Relaxed structures: R-3m CsICl2(10-11) on C2/m Ca3V2O8(11-2)

2 cells of CsICl2(10-11) on 1 of Ca3V2O8(11-2), with [01-1-1] along [1-10]; the film is strained by +5.0% and −4.8% in the plane and +0.5% along its normal. The learned potential PET-MAD placed the film on the substrate, for up to three pairs of terminations. DFT then relaxed up to 6 Å on each side of the interface, with the rest of the substrate held and the rest of the film rigid, and the same atoms of each slab alone.

The interface (21 Ca, 16 Cl, 8 Cs, 8 I, 56 O and 14 V atoms), relaxed in r2SCAN+rVV10:
123
Lattice="5.4898 0 0 2.6981 10.1354 0 0 0 56" pbc="T T F"
O 1.995 3.259 7.611
O 1.191 0.018 8.039
O 3.967 0.734 8.144
O 2.245 5.912 8.381
Ca 5.709 2.116 8.765
V 2.596 4.253 8.782
Ca 2.638 8.29 8.817
V 5.395 10.03 8.819
O 5.785 8.315 8.862
O 4.31 4.069 9.126
Ca 5.512 6.082 9.131
O 1.615 3.74 10.139
O 2.405 0.474 10.417
O 3.889 7 10.575
O 7.801 9.318 10.746
O 6.611 6.484 11.09
O 5.217 1.996 11.174
V 2.724 6.441 11.728
Ca 2.775 2.297 11.795
Ca 5.47 8.6 11.782
V 5.366 0.404 11.865
Ca 5.508 4.274 11.883
O 3.096 4.837 12.21
O 1.248 0.137 12.864
O 4.004 0.261 12.871
O 2.773 7.443 13.08
O 5.497 5.775 13.504
O 1.422 2.957 13.752
O 4.116 2.953 13.759
O 5.511 8.443 14.275
Ca 2.8 0.651 14.728
V 5.518 2.675 14.708
Ca 2.766 4.748 14.769
V 5.504 6.821 14.829
Ca 2.733 8.846 14.81
O 5.511 1.054 15.263
O 4.11 6.539 15.786
O 6.906 6.543 15.779
O 5.524 3.722 16.033
O 2.759 2.054 16.458
O 4.076 9.367 16.712
O 6.871 9.371 16.706
O 2.773 4.722 17.228
Ca 5.517 1.027 17.722
Ca 2.759 7.065 17.681
V 5.477 9.089 17.662
V 2.766 3.1 17.783
Ca 5.484 5.125 17.764
O 5.47 7.468 18.216
O 1.372 2.818 18.739
O 4.168 2.823 18.733
O 2.786 0.001 18.987
O 2.719 8.468 19.411
O 6.827 5.647 19.666
O 4.133 5.651 19.659
O 5.524 1.001 20.182
Ca 5.51 3.344 20.635
V 2.739 5.369 20.615
Ca 2.745 1.404 20.717
Ca 5.477 7.442 20.676
V 2.725 9.515 20.736
O 2.732 3.747 21.17
O 4.127 9.237 21.686
O 6.821 9.233 21.693
O 2.746 6.415 21.94
O 5.414 4.865 22.258
O 4.345 1.968 22.556
O 1.632 1.731 22.839
O 5.362 7.459 23.271
V 5.605 1.536 23.638
Ca 3.002 3.713 23.575
Ca 5.601 9.788 23.569
V 5.569 5.792 23.659
Ca 2.881 7.647 23.818
O 7.968 10.04 24.183
O 1.631 5.564 24.352
O 4.264 5.376 24.659
O 5.489 2.588 24.926
O 2.181 0.574 25.524
O 2.837 3.398 25.933
O 6.896 8.061 25.898
O 4.059 7.752 26.101
Ca 2.674 5.731 26.425
Ca 2.76 10.016 26.534
V 2.56 1.833 26.633
V 5.59 7.442 26.816
Ca 5.164 3.49 27.035
O 5.901 5.771 27.006
O 4.027 1.44 27.378
O 1.238 1.917 27.684
O 5.66 8.144 28.391
Cl 3.418 4.784 28.892
I 3.931 9.011 29.303
Cl 4.743 0.083 30.282
Cs 2.209 2.091 31.081
Cs 6.465 6.938 31.245
Cl 5.103 3.749 32.526
Cl 3.844 8.728 32.908
I 3.24 5.046 33.717
I 7.406 10.101 33.885
Cl 2.777 1.308 34.843
Cl 6.871 6.376 34.843
Cs 5.804 3.126 36.27
Cs 4.408 8.193 36.27
Cl 3.341 4.946 37.694
Cl 7.435 10.013 37.694
I 2.877 1.239 38.754
I 6.971 6.306 38.754
Cl 1.016 2.604 39.811
Cl 5.109 7.672 39.811
Cs 4.043 4.422 41.239
Cs 2.647 9.49 41.239
Cl 2.976 1.174 42.663
Cl 7.07 6.242 42.663
I 5.162 7.58 43.703
I 1.106 2.515 43.766
Cl 3.245 8.919 44.676
Cl 4.723 3.842 44.886
Cs 3.654 0.687 46.165
Cs 2.051 5.764 46.23
Cl 0.952 0.669 48.208
Cl 4.78 5.795 48.318
I 4.248 8.3 48.343

The strained slab of R-3m CsICl2(10-11) alone (16 Cl, 8 Cs and 8 I atoms), relaxed in r2SCAN+rVV10:
32
Lattice="5.4898 0 0 2.6981 10.1354 0 0 0 33.6" pbc="T T F"
I 2.808 9.281 7.203
Cl 5.041 1.646 7.263
Cl 3.403 6.778 7.322
Cs 2.297 1.673 9.339
Cs 6.184 6.782 9.379
Cl 5.115 3.617 10.662
Cl 3.824 8.689 10.887
I 3.249 4.947 11.789
I 7.392 10.023 11.861
Cl 2.781 1.224 12.897
Cl 6.875 6.292 12.897
Cs 5.809 3.042 14.324
Cs 4.413 8.109 14.324
Cl 3.346 4.862 15.749
Cl 7.44 9.929 15.749
I 2.882 1.155 16.808
I 6.976 6.223 16.808
Cl 1.02 2.521 17.865
Cl 5.114 7.588 17.865
Cs 4.047 4.338 19.293
Cs 2.651 9.406 19.293
Cl 2.98 1.09 20.717
Cl 7.074 6.158 20.717
I 1.11 2.431 21.82
I 5.166 7.496 21.757
Cl 3.249 8.835 22.73
Cl 4.728 3.758 22.94
Cs 3.658 0.603 24.219
Cs 2.056 5.68 24.284
Cl 0.957 0.585 26.262
Cl 4.785 5.711 26.372
I 4.252 8.216 26.397

The interface (21 Ca, 16 Cl, 8 Cs, 8 I, 56 O and 14 V atoms), relaxed in r2SCAN+rVV10:
123
Lattice="5.4898 0 0 2.6981 10.1354 0 0 0 56" pbc="T T F"
O 1.995 3.259 7.085
O 1.191 0.018 7.513
O 3.967 0.734 7.618
O 2.245 5.912 7.855
Ca 5.709 2.116 8.239
V 2.596 4.253 8.257
Ca 2.638 8.29 8.291
O 5.785 8.315 8.337
V 5.395 10.03 8.293
O 4.31 4.069 8.601
Ca 5.512 6.082 8.606
O 1.615 3.74 9.613
O 2.405 0.474 9.891
O 3.889 7 10.049
O 7.801 9.318 10.22
O 5.217 1.996 10.648
O 6.611 6.484 10.564
V 2.724 6.441 11.203
V 5.366 0.404 11.339
Ca 2.775 2.297 11.269
Ca 5.47 8.6 11.257
Ca 5.508 4.274 11.357
O 3.096 4.837 11.684
O 1.248 0.137 12.338
O 4.004 0.261 12.345
O 2.773 7.443 12.554
O 5.497 5.775 12.979
O 1.422 2.957 13.226
O 4.116 2.953 13.233
O 5.511 8.443 13.749
Ca 2.8 0.651 14.202
V 5.518 2.675 14.183
Ca 2.766 4.748 14.243
V 5.504 6.821 14.304
Ca 2.733 8.846 14.284
O 5.511 1.054 14.737
O 4.11 6.539 15.26
O 6.906 6.543 15.253
O 5.524 3.722 15.508
O 2.759 2.054 15.932
O 4.076 9.367 16.186
O 6.871 9.371 16.18
O 2.773 4.722 16.703
V 5.477 9.089 17.136
Ca 5.517 1.027 17.197
Ca 5.484 5.125 17.238
Ca 2.759 7.065 17.156
V 2.766 3.1 17.257
O 5.47 7.468 17.691
O 1.372 2.818 18.213
O 4.168 2.823 18.207
O 2.786 0.001 18.461
O 2.719 8.468 18.886
O 6.827 5.647 19.14
O 4.133 5.651 19.133
O 5.524 1.001 19.656
Ca 5.51 3.344 20.109
V 2.739 5.369 20.09
Ca 2.745 1.404 20.191
Ca 5.477 7.442 20.15
V 2.725 9.515 20.211
O 2.732 3.747 20.644
O 4.127 9.237 21.16
O 6.821 9.233 21.167
O 2.746 6.415 21.415
O 5.284 4.668 21.921
O 4.239 1.8 22.025
O 1.535 1.952 22.187
O 5.221 7.332 22.63
V 5.599 1.603 23.053
Ca 3.106 3.679 23.098
Ca 2.822 7.841 23.116
Ca 5.478 9.76 23.075
V 5.572 5.75 23.193
O 0.281 0 23.675
O 1.704 5.663 23.753
O 5.362 2.678 24.321
O 4.446 5.303 24.407
O 3.026 1.048 24.782
O 6.664 8.343 24.772
O 3.927 8.047 25.494
O 2.421 3.727 25.556
Ca 2.71 6.032 25.808
Ca 5.104 0.046 26.019
V 2.669 2.088 26.082
V 5.582 7.907 26.052
Ca 5.536 3.817 26.221
O 6.018 6.293 26.566
O 1.234 1.692 26.884
O 4.048 2.038 27.074
O 5.971 9.05 27.198
Cl 3.688 4.686 28.491
I 3.342 7.262 28.809
Cl 2.931 9.685 29.013
Cs 2.93 1.27 29.754
Cs 6.191 5.88 30.963
Cl 5.211 2.727 32.028
Cl 3.856 7.779 32.303
I 3.306 4.03 33.133
I 7.399 9.147 33.212
Cl 2.811 0.316 34.254
Cl 6.905 5.384 34.254
Cs 5.838 2.134 35.681
Cs 4.442 7.201 35.681
Cl 3.375 3.953 37.105
Cl 7.469 9.021 37.105
I 2.911 0.247 38.165
I 1.515 5.314 38.165
Cl 1.049 1.612 39.222
Cl 5.143 6.68 39.222
Cs 4.076 3.43 40.65
Cs 2.681 8.498 40.65
Cl 3.01 0.182 42.074
Cl 1.614 5.25 42.074
I 5.181 6.575 43.083
I 1.179 1.522 43.266
Cl 3.271 7.939 44.08
Cl 4.853 2.8 44.532
Cs 2.269 4.936 45.622
Cs 6.131 9.563 45.641
Cl 5.079 6.432 47.082
I 3.364 8.179 48.083
Cl 7.198 9.863 48.873

The strained slab of R-3m CsICl2(10-11) alone (16 Cl, 8 Cs and 8 I atoms), relaxed in r2SCAN+rVV10:
32
Lattice="5.4898 0 0 2.6981 10.1354 0 0 0 33.6" pbc="T T F"
Cl 5.068 0.731 6.709
I 2.833 8.365 6.651
Cl 3.428 5.863 6.76
Cs 2.323 0.757 8.788
Cs 6.212 5.852 8.805
Cl 5.152 2.699 10.102
Cl 3.849 7.753 10.325
I 3.281 4.024 11.225
I 7.421 9.093 11.292
Cl 2.808 0.297 12.329
Cl 6.902 5.365 12.329
Cs 5.835 2.115 13.757
Cs 4.439 7.182 13.757
Cl 3.373 3.935 15.181
Cl 7.466 9.002 15.181
I 2.909 0.228 16.24
I 1.513 5.296 16.24
Cl 1.047 1.594 17.297
Cl 5.141 6.661 17.297
Cs 4.074 3.411 18.725
Cs 2.678 8.479 18.725
Cl 3.007 0.163 20.149
Cl 1.611 5.231 20.149
I 5.178 6.556 21.158
I 1.176 1.503 21.341
Cl 3.268 7.92 22.155
Cl 4.85 2.781 22.607
Cs 2.266 4.917 23.698
Cs 6.128 9.544 23.717
Cl 5.077 6.413 25.157
I 3.362 8.16 26.158
Cl 7.195 9.844 26.949
